Relaxed structures: amorphous Co64B20Zr11Nb5

A learned potential made each cell by melting and quenching, and DFT then relaxed it at 0 K.

A cell of the glass, with its volume free (B20Co63Nb5Zr11), relaxed in r2SCAN:
99
Lattice="10.365 0 0 0 10.365 0 0 0 10.365" pbc="T T T"
Co 7.202 1.987 0.229
Co 8.35 10.091 0.595
Co 5.807 10.181 0.652
Co 2.791 0.692 0.767
Zr 9.856 7.934 0.946
Co 2.588 4.938 1.145
Co 4.831 8.117 1.214
Co 5.081 1.981 1.286
Zr 9.686 2.32 1.268
Nb 6.734 6.186 1.27
B 1.508 9.338 1.419
Co 2.288 7.25 1.488
Co 9.166 5.386 1.605
Co 7.312 3.75 1.746
B 6.892 8.661 1.679
B 3.215 9.118 1.712
Co 4.745 4.357 1.773
Co 2.783 2.831 1.931
B 4.161 6.332 2.01
B 0.804 6.046 2.105
Co 10.281 10.299 2.525
Co 0.721 4.014 2.569
Zr 7.352 0.707 2.682
B 3.67 1.308 2.752
Co 4.85 10.047 2.863
Co 8.395 8.047 3.032
Co 2.324 10.235 3.057
B 9.067 4.023 3.159
B 6.156 4.15 3.278
Co 5.996 7.674 3.277
Co 3.561 7.896 3.41
Co 4.812 2.734 3.746
Co 7.656 5.535 3.737
Co 9.948 2.133 3.816
Co 5.131 5.663 3.807
Nb 0.843 8.056 3.767
Co 7.559 2.851 3.896
Zr 2.586 5.358 3.899
Co 10.044 5.885 3.852
Co 2.036 2.376 3.995
Co 6.942 9.315 4.444
Co 3.685 0.897 4.802
B 2.629 9.259 4.805
Co 1.184 0.353 4.99
Nb 9.183 10.198 4.997
Co 6.068 1.049 5.066
B 4.52 7.093 5.098
Co 4.699 9.06 5.162
Co 9.154 4.045 5.28
Co 8.834 7.787 5.343
Co 1.039 3.901 5.505
B 8.36 5.835 5.646
B 0.013 1.979 5.707
Co 6.461 6.797 5.715
Co 2.616 7.422 5.718
Zr 6.373 3.998 5.836
Co 3.634 3.265 5.91
Co 8.299 1.926 5.974
Co 4.296 5.536 6.262
Co 0.64 8.804 6.312
B 2.362 5.129 6.407
Co 1.914 1.909 6.517
Nb 0.29 6.25 6.601
Zr 6.578 9.225 6.891
B 8.137 6.969 7.023
Co 5.389 1.703 7.148
Zr 3.292 10.101 7.081
Co 10.292 0.634 7.252
Co 4.386 7.723 7.333
Co 8.349 4.972 7.518
B 2.027 8.036 7.55
B 8.208 0.974 7.644
B 3.5 2.191 7.907
Zr 10.049 3.119 7.885
Co 2.191 3.825 7.974
Co 4.677 3.962 8.093
Co 2.713 6.228 8.123
B 1.136 9.549 8.177
Co 7.259 2.808 8.266
Zr 9.023 8.982 8.309
Zr 6.136 6.13 8.419
Co 0.583 7.655 8.844
Co 6.753 0.42 8.933
Co 1.869 1.253 8.853
B 5.545 2.234 9.225
Co 8.639 6.493 9.245
Co 5.145 8.782 9.166
Co 4.311 0.656 9.269
Co 9.129 1.261 9.39
B 3.101 4.77 9.48
Nb 2.721 8.575 9.768
Co 8.23 4.268 9.909
Zr 0.626 5.397 9.939
Co 3.612 2.869 9.982
Co 7.126 8.207 10.118
Co 0.484 10.165 10.126
Co 5.854 4.031 10.156
Co 4.207 6.243 10.235
Co 1.358 2.988 10.351

A cell of the glass, with its volume free (B20Co65Nb5Zr11), relaxed in r2SCAN:
101
Lattice="10.4517 0 0 0 10.4517 0 0 0 10.4517" pbc="T T T"
Co 2.667 2.404 0.041
Nb 0.221 8.36 0.308
Co 5.136 8.756 0.302
Co 3.985 0.518 0.424
B 5.609 6.878 0.407
B 2.281 6.7 0.512
B 6.916 3.939 0.576
Co 0.385 5.642 0.602
Zr 8.609 2.151 0.921
Co 8.416 5.082 1.413
Nb 2.747 9.122 1.374
Co 0.742 0.478 1.479
B 10.178 4.065 1.571
Zr 5.281 2.299 1.67
Co 5.748 5.131 1.664
Nb 2.993 4.71 1.83
Co 6.326 10.282 1.784
B 2.767 1.385 1.926
Co 4.117 7.029 1.894
Co 1.152 2.742 2.18
Co 1.595 7.011 2.329
Zr 6.96 7.397 2.273
B 4.986 8.967 2.327
Zr 8.807 9.839 2.31
B 7.19 3.748 2.437
Co 9.657 7.038 2.535
B 0.638 8.784 2.594
Co 4.084 0.155 3.001
Co 9.138 3.509 3.203
Co 7.485 1.754 3.294
Co 0.538 5.076 3.262
Co 9.819 1.314 3.639
Co 1.711 0.7 3.697
Co 3.325 2.468 3.785
Co 5.05 5.885 3.763
Co 2.283 8.881 3.85
Co 5.663 3.726 3.956
B 2.273 4.21 4.006
Co 7.746 5.342 3.975
Co 4.417 8.116 4.097
Co 2.777 6.238 4.161
Co 5.597 1.455 4.45
Co 8.489 8.096 4.386
Co 10.45 9.48 4.382
Nb 6.32 9.617 4.352
Co 0.841 2.882 4.463
Co 0.66 7.225 4.632
B 9.837 4.336 4.843
Co 6.512 7.251 5.244
Co 3.612 0.308 5.281
Co 8.317 0.277 5.259
Co 3.706 4.382 5.457
B 5.994 5.168 5.45
B 1.707 9.729 5.541
Zr 7.656 3.304 5.785
Co 1.284 4.92 5.769
Co 0.3 0.732 5.981
Co 2.642 7.91 6.027
B 9.245 9.104 5.968
Co 2.226 2.123 6.117
Co 4.51 6.567 6.076
Co 4.68 2.414 6.207
Zr 9.284 6.269 6.25
Co 10.207 3.114 6.467
Co 4.608 9.104 6.514
B 8.988 1.496 6.676
B 1.158 6.779 6.829
Co 0.448 8.663 6.833
Co 7.698 8.418 6.994
Co 7.051 5.763 7.097
Zr 6.499 0.615 7.317
B 3.927 0.912 7.282
Co 2.254 10.302 7.339
Co 2.762 5.697 7.518
Co 9.155 10.295 7.698
Zr 5.173 4.41 7.802
Co 2.785 3.222 8.042
Co 0.624 4.337 8.137
Co 0.874 1.683 8.308
Zr 5.577 7.588 8.336
Co 9.081 2.333 8.466
B 8.052 6.895 8.508
B 0.509 9.783 8.476
Co 0.115 6.591 8.649
B 2.919 1.157 8.799
Zr 2.445 8.023 8.75
Co 4.307 9.975 8.766
Co 4.689 2.019 8.886
Nb 8.741 4.677 9.055
B 8.021 0.941 9.265
Co 6.867 2.807 9.395
Co 2.246 4.874 9.751
Co 6.608 5.563 9.823
Zr 7.784 9.074 9.821
Co 1.81 10.381 9.828
Co 9.895 0.353 9.935
Co 6.193 0.569 10.036
Co 4.027 6.279 10.006
Co 4.609 3.958 10.235
Co 0.459 3.156 10.265
Co 8.786 6.892 10.44

A cell of the glass, with its volume free (B20Co63Nb5Zr11), relaxed in r2SCAN:
99
Lattice="10.358 0 0 0 10.358 0 0 0 10.358" pbc="T T T"
B 8.538 10.283 0.107
B 1.667 2.156 0.298
Co 2.941 4.065 0.436
Zr 0.134 8.614 0.536
B 8.282 1.626 0.551
Zr 5.805 2.316 0.564
Zr 8.826 5.762 0.67
Co 3.976 0.279 0.827
Co 1.289 6.021 1.047
Co 6.172 4.901 1.076
Co 2.853 8.376 1.231
Co 8.035 8.738 1.321
Co 4.008 6.132 1.433
Co 1.549 0.395 1.548
Co 0.488 3.122 1.686
Co 3.037 2.19 1.808
Co 7.272 0.76 2.043
Co 8.44 3.062 2.049
Zr 5.634 9.099 2.289
Nb 9.618 0.691 2.418
Co 6.613 6.799 2.42
Co 4.898 3.599 2.733
Co 10.027 5.158 2.932
Co 4.817 1.155 2.987
B 6.584 2.367 3.037
Zr 2.38 4.588 3.026
B 5.095 5.527 2.979
Co 1.572 7.187 3.139
Co 3.174 9.804 3.131
Zr 9.135 7.563 3.466
Co 0.92 9.346 3.49
Co 3.972 7.275 3.574
Co 1.57 1.567 3.727
B 3.473 2.418 3.745
Zr 7.42 4.689 3.727
B 6.497 0.749 3.947
Co 7.964 9.768 3.986
B 5.72 6.438 4.308
Nb 10.178 3.201 4.378
Co 8.055 1.985 4.469
B 0.648 5.758 4.573
Co 6.79 7.956 4.817
Co 5.2 9.715 4.765
Co 4.637 4.898 4.915
Co 9.916 0.257 5.058
Nb 5.467 2.591 5.137
B 1.551 0.016 5.227
Co 3.413 0.957 5.2
Co 2.567 3.442 5.207
Co 2.538 6.076 5.185
Co 2.937 8.819 5.253
Co 9.286 5.532 5.575
Co 4.634 7.243 5.93
Co 6.619 5.722 6.087
Zr 0.692 7.901 6.106
Co 1.116 1.819 6.241
B 9.343 1.754 6.166
B 8.149 7.013 6.173
Co 8.735 8.826 6.19
Zr 7.153 0.302 6.54
B 3.538 4.829 6.643
Nb 7.92 3.577 6.72
B 4.704 1.116 6.819
Nb 0.984 4.578 6.822
B 5.353 4.182 6.888
Co 4.65 9.548 7.005
Co 3.494 2.664 7.127
Co 6.515 7.964 7.199
Co 2.461 0.123 7.29
B 3.016 8.56 7.344
Co 2.701 6.64 7.384
Co 6.061 2.409 7.711
Co 9.898 2.61 7.969
Co 4.962 5.776 8.025
B 4.518 7.722 8.01
Zr 10.125 10.344 8.01
Co 7.656 6.305 8.174
Co 9.603 7.489 8.282
Co 9.396 4.975 8.376
Co 1.826 2.264 8.608
Co 2.701 4.664 8.566
B 5.842 9.391 8.564
Co 1.628 8.448 8.748
Co 4.484 0.904 8.824
Co 7.861 1.322 8.918
Co 7.974 8.991 8.899
Co 4.552 3.462 9.035
Co 0.934 6.213 9.118
Co 6.736 4.465 9.193
Co 4.023 9.035 9.469
Co 2.082 0.167 9.689
Co 3.231 6.759 9.708
Co 0.632 3.905 9.781
Co 8.603 3.372 9.971
B 4.6 5.169 10.019
B 3.393 2.077 10.079
Zr 6.058 7.326 10.061
Co 10.179 1.401 10.237
Co 6.368 10.162 10.29

A cell of the glass, with its volume free (B20Co65Nb5Zr11), relaxed in r2SCAN:
101
Lattice="10.4324 0 0 0 10.4324 0 0 0 10.4324" pbc="T T T"
Co 6.675 2.615 0.036
Zr 0.936 3.181 0.328
Co 5.636 4.778 0.438
Co 4.714 6.833 0.424
Co 4.996 0.912 0.451
B 1.402 6.152 0.525
Co 3.749 9.311 0.494
Co 9.852 5.708 0.567
Nb 1.083 10.369 0.598
Co 3.008 5.022 0.804
Zr 6.411 8.823 0.858
Co 8.273 4.008 0.981
Co 0.302 7.892 1.091
Co 9.268 1.722 1.177
Co 9.196 9.763 1.432
Co 2.952 1.153 1.597
Co 4.559 3.059 1.566
Co 7.074 6.251 1.572
Co 6.766 1.121 1.853
Zr 2.535 7.826 2.248
Co 1.221 5.519 2.376
Co 8.732 7.697 2.447
Co 10.146 3.824 2.533
Co 6.479 3.995 2.609
Co 5.072 7.586 2.646
Co 4.686 9.967 2.667
B 8.493 0.748 2.831
B 4.795 1.45 2.755
Co 2.298 3.317 2.806
B 0.418 9.179 2.834
Zr 4.061 5.166 3.146
Co 8.267 2.669 3.196
B 6.929 7.739 3.235
Co 8.567 5.33 3.281
Co 7.285 9.65 3.279
Zr 0.455 1.438 3.449
B 3.058 1.58 3.512
B 9.249 9.711 3.474
Co 2.24 10.072 3.502
Co 0.031 7.089 3.782
Co 4.596 2.886 4.058
Co 6.322 1.19 4.219
B 1.977 6.323 4.228
B 3.767 8.946 4.189
Co 6.385 6.206 4.302
Co 0.933 4.601 4.505
Co 3.928 7.02 4.726
Co 5.668 8.729 4.807
Co 4.091 0.481 4.929
Co 0.161 9.672 4.892
Co 8.655 0.787 4.976
Co 9.545 3.207 5.106
Co 1.86 8.12 5.11
Zr 6.969 3.749 5.241
Zr 8.333 8.181 5.369
B 1.982 0.111 5.487
Co 9.172 5.694 5.478
Nb 2.59 2.732 5.561
B 0.594 6.528 5.76
Co 4.806 4.959 5.861
B 5.439 7.002 6.006
Co 2.515 5.732 6.106
Co 4.975 2.43 6.415
Co 0.493 1.313 6.49
Zr 6.332 0.121 6.642
Nb 3.657 8.718 6.664
Co 7.074 6.186 6.808
Nb 0.484 4.309 7.015
B 8.463 4.593 7.05
Co 1.016 9.389 7.043
Co 2.986 0.599 7.198
Co 9.23 10.105 7.166
Zr 8.506 2.218 7.397
Co 5.892 8.203 7.518
Co 3.48 4.225 7.647
Co 1.488 7.197 7.645
B 3.64 2.326 7.939
Co 4.405 6.396 7.916
Nb 9.41 6.534 8.083
Co 1.693 2.566 8.23
Co 7.976 8.516 8.193
Zr 6.272 4.338 8.346
B 1.286 0.463 8.433
Co 5.468 1.722 8.631
Co 4.828 9.998 8.852
Co 9.218 4.252 9.046
Co 2.442 9.237 8.956
Co 1.554 5.209 9.091
Co 10.146 1.362 9.189
B 4.583 8.083 9.162
Co 10.328 9.023 9.215
Co 6.583 6.791 9.349
B 3.822 5.232 9.437
Zr 7.838 0.266 9.642
Co 3.023 1.028 9.593
B 0.623 7.064 9.664
Co 2.725 7.193 9.828
B 8.687 2.584 9.945
Co 3.756 3.213 9.853
B 7.99 5.643 10.134
Co 8.614 7.735 10.348
